Relaxed crystal structures

RbZn4P3 (P4/mmm), relaxed in r2SCAN+rVV10:
{"group": "P4/mmm", "cell": {"a": 4.013, "c": 10.032}, "sites": [["Rb", "1a", 0, 0, 0], ["Zn", "4i", 0, 0.5, 0.3431], ["P", "1b", 0, 0, 0.5], ["P", "2h", 0.5, 0.5, 0.2142]]}

CsBe4P3 (P4/mmm), relaxed in r2SCAN+rVV10:
{"group": "P4/mmm", "cell": {"a": 3.669, "c": 10.037}, "sites": [["Cs", "1a", 0, 0, 0], ["Be", "4i", 0, 0.5, 0.3605], ["P", "1b", 0, 0, 0.5], ["P", "2h", 0.5, 0.5, 0.247]]}

RbCd4P3 (R-3m), relaxed in r2SCAN+rVV10:
{"group": "R-3m", "cell": {"a": 4.355, "c": 36.353}, "sites": [["Rb", "3a", 0, 0, 0], ["Cd", "6c", 0, 0, 0.1973], ["Cd", "6c", 0, 0, 0.4119], ["P", "3b", 0, 0, 0.5], ["P", "6c", 0, 0, 0.2681]]}

RbCd4P3 (R-3m), relaxed in r2SCANh:
{"group": "R-3m", "cell": {"a": 4.369, "c": 36.746}, "sites": [["Rb", "3a", 0, 0, 0], ["Cd", "6c", 0, 0, 0.1971], ["Cd", "6c", 0, 0, 0.4117], ["P", "3b", 0, 0, 0.5], ["P", "6c", 0, 0, 0.2672]]}

CsCd4P3 (P4/mmm), relaxed in r2SCAN+rVV10:
{"group": "P4/mmm", "cell": {"a": 4.41, "c": 10.55}, "sites": [["Cs", "1a", 0, 0, 0], ["Cd", "4i", 0, 0.5, 0.3379], ["P", "1b", 0, 0, 0.5], ["P", "2h", 0.5, 0.5, 0.205]]}

RbCd4P3 (P4/mmm), relaxed in r2SCAN+rVV10:
{"group": "P4/mmm", "cell": {"a": 4.388, "c": 10.337}, "sites": [["Rb", "1a", 0, 0, 0], ["Cd", "4i", 0, 0.5, 0.3339], ["P", "1b", 0, 0, 0.5], ["P", "2h", 0.5, 0.5, 0.1962]]}

NaCd4P3 (R-3m), relaxed in r2SCAN+rVV10:
{"group": "R-3m", "cell": {"a": 4.331, "c": 33.021}, "sites": [["Na", "3a", 0, 0, 0], ["Cd", "6c", 0, 0, 0.2007], ["Cd", "6c", 0, 0, 0.4019], ["P", "3b", 0, 0, 0.5], ["P", "6c", 0, 0, 0.2789]]}

Zn4TlP3 (R-3m), relaxed in r2SCAN+rVV10:
{"group": "R-3m", "cell": {"a": 3.988, "c": 34.297}, "sites": [["Zn", "6c", 0, 0, 0.1962], ["Zn", "6c", 0, 0, 0.4129], ["Tl", "3a", 0, 0, 0], ["P", "3b", 0, 0, 0.5], ["P", "6c", 0, 0, 0.265]]}

NaMg4P3 (R-3m), relaxed in r2SCAN+rVV10:
{"group": "R-3m", "cell": {"a": 4.251, "c": 32.489}, "sites": [["Na", "3a", 0, 0, 0], ["Mg", "6c", 0, 0, 0.1997], ["Mg", "6c", 0, 0, 0.4042], ["P", "3b", 0, 0, 0.5], ["P", "6c", 0, 0, 0.2759]]}

RbMg4P3 (R-3m), relaxed in r2SCAN+rVV10:
{"group": "R-3m", "cell": {"a": 4.279, "c": 36.053}, "sites": [["Rb", "3a", 0, 0, 0], ["Mg", "6c", 0, 0, 0.1963], ["Mg", "6c", 0, 0, 0.4149], ["P", "3b", 0, 0, 0.5], ["P", "6c", 0, 0, 0.2648]]}
